Relaxed surfaces of Mg2ZnS3 (Cmc21)

Miller indices refer to the conventional cell with roughly a = 11.9 Å, b = 6.8 Å, c = 6.4 Å. A slab's termination, or an adsorbate's site, needn't be the most stable one. Unless it was free, the lattice is the bulk crystal's, which may come from another functional.

A (100) slab (8 Mg, 12 S and 4 Zn atoms), relaxed in r2SCAN with the first 8 atoms held:
24
Lattice="6.3877 0 0 0 6.8505 0 0 0 24.2744" pbc="T T F"
Mg 0.007 1.155 11.136
Mg 3.2 5.695 11.136
S 3.942 1.178 11.18
S 0.748 5.673 11.18
Zn 3.191 2.308 13.094
S 0.844 2.361 13.094
S 4.038 4.49 13.094
Zn 6.385 4.543 13.094
S 4.007 1.14 7.079
S 0.813 5.71 7.079
Zn 6.146 0.759 7.606
Zn 2.952 6.092 7.606
S 0.756 2.232 9.073
Mg 3.224 2.277 9.069
Mg 0.03 4.574 9.069
S 3.95 4.619 9.073
S 3.96 1.19 15.005
S 0.767 5.661 15.005
Mg 0.04 1.152 15.103
Mg 3.234 5.698 15.103
Mg 2.98 2.571 16.732
Mg 6.174 4.279 16.732
S 0.707 2.154 17.192
S 3.901 4.696 17.192

A (110) slab (8 Mg, 12 S and 4 Zn atoms), relaxed in r2SCAN:
24
Lattice="6.3877 0 0 0 6.8517 0 0 0 24.3427" pbc="T T F"
S 4.06 3.876 7.085
S 0.732 6.312 7.119
Mg 3.027 5.947 7.565
Zn 6.162 4.363 7.665
Mg 0.057 0.596 9.142
Mg 3.271 2.852 9.121
S 0.803 2.936 9.16
S 3.983 0.517 9.279
Mg 0.061 4.034 11.226
S 3.99 4.063 11.154
S 0.881 6.346 11.211
Zn 3.234 6.289 11.238
S 4.075 0.505 13.131
Zn 0.04 0.563 13.105
Mg 3.255 2.818 13.117
S 0.797 2.789 13.189
S 0.789 6.335 15.064
S 3.997 3.916 15.183
Mg 0.077 3.999 15.222
Mg 3.251 6.256 15.201
Zn 2.968 2.489 16.678
Mg 6.22 0.905 16.777
S 3.926 0.54 17.223
S 0.866 2.975 17.257

A (310) slab (12 Mg, 18 S and 6 Zn atoms), relaxed in r2SCAN:
36
Lattice="6.3877 0 0 0 11.8661 0 0 0 22.461" pbc="T T F"
S 0.704 0.995 7.033
S 0.835 5.013 7.144
S 0.696 8.845 7.127
Mg 2.941 1.009 7.656
Mg 2.958 8.833 7.693
Zn 2.922 4.98 7.833
Mg 0.088 2.984 8.236
Zn 0.121 6.914 8.226
Mg 0.074 10.888 8.258
S 3.996 3.04 8.401
S 4.103 6.844 8.404
S 3.986 10.869 8.476
S 0.847 6.932 10.527
S 0.823 2.892 10.632
S 0.901 10.957 10.631
Mg 3.294 6.92 10.746
Zn 3.249 10.899 10.744
Mg 3.277 2.943 10.771
Zn 0.055 0.97 11.717
Mg 0.1 4.949 11.716
Mg 0.083 8.925 11.69
S 4.095 0.912 11.83
S 4.017 8.977 11.829
S 4.041 4.937 11.934
S 0.792 1 13.985
S 0.909 5.025 14.057
S 0.802 8.829 14.06
Mg 3.268 0.981 14.203
Zn 3.314 4.955 14.235
Mg 3.282 8.885 14.225
Zn 6.116 6.889 14.628
Mg 6.152 3.036 14.768
Mg 6.135 10.86 14.805
S 3.89 3.024 15.334
S 4.029 6.856 15.317
S 3.898 10.874 15.428

A (010) slab (12 Mg, 18 S and 6 Zn atoms), relaxed in r2SCAN:
36
Lattice="6.3877 0 0 0 11.8682 0 0 0 22.4673" pbc="T T F"
S 4.017 0 7.035
S 3.901 4.009 7.132
S 3.901 7.859 7.132
Mg 6.16 3.971 7.706
Mg 6.16 7.898 7.706
Zn 6.072 0 7.799
Mg 3.277 1.955 8.24
Zn 3.32 5.934 8.244
Mg 3.277 9.913 8.24
S 0.795 1.904 8.409
S 0.795 9.964 8.409
S 0.917 5.934 8.483
S 4.12 5.934 10.52
S 4.014 1.909 10.638
S 4.014 9.96 10.638
Zn 0.075 5.934 10.708
Mg 0.08 1.955 10.782
Mg 0.08 9.913 10.782
Mg 3.274 3.979 11.686
Mg 3.274 7.889 11.686
Zn 3.269 0 11.76
S 0.82 4.025 11.829
S 0.82 7.843 11.829
S 0.926 0 11.947
S 4.111 0 13.984
S 3.989 4.03 14.059
S 3.989 7.839 14.059
Zn 0.126 0 14.223
Mg 0.083 3.979 14.227
Mg 0.083 7.889 14.227
Zn 2.878 5.934 14.668
Mg 2.966 1.964 14.761
Mg 2.966 9.905 14.761
S 0.707 1.925 15.335
S 0.707 9.943 15.335
S 0.823 5.934 15.432

A (100) slab (16 Mg, 24 S and 8 Zn atoms), relaxed in r2SCAN:
48
Lattice="6.3877 0 0 0 13.701 0 0 0 26.1882" pbc="T T F"
S 4.031 1.142 7.103
S 0.837 12.559 7.103
Zn 6.156 0.739 7.643
Zn 2.963 12.962 7.643
Mg 3.285 2.399 9.049
S 3.92 4.715 8.973
S 0.726 8.986 8.973
Mg 0.091 11.302 9.049
S 0.799 2.236 9.081
S 3.993 11.465 9.081
Mg 6.183 4.395 9.444
Mg 2.99 9.306 9.444
S 4.003 1.217 11.149
Mg 3.254 5.656 11.074
Mg 0.06 8.045 11.074
S 0.809 12.484 11.149
Mg 0.076 1.115 11.165
S 0.795 5.689 11.194
S 3.989 8.012 11.194
Mg 3.27 12.586 11.165
Zn 3.271 2.317 13.094
S 0.907 2.364 13.094
S 4.081 4.507 13.094
Zn 0.035 4.552 13.094
Zn 3.229 9.149 13.094
S 0.887 9.194 13.094
S 4.101 11.337 13.094
Zn 0.077 11.384 13.094
Mg 0.076 1.115 15.024
S 4.003 1.217 15.039
S 0.795 5.689 14.994
S 3.989 8.012 14.994
S 0.809 12.484 15.039
Mg 3.27 12.586 15.024
Mg 3.254 5.656 15.114
Mg 0.06 8.045 15.114
Mg 6.183 4.395 16.745
Mg 2.99 9.306 16.745
S 0.799 2.236 17.107
Mg 3.285 2.399 17.139
Mg 0.091 11.302 17.139
S 3.993 11.465 17.107
S 3.92 4.715 17.215
S 0.726 8.986 17.215
Zn 6.156 0.739 18.545
Zn 2.963 12.962 18.545
S 4.031 1.142 19.085
S 0.837 12.559 19.085
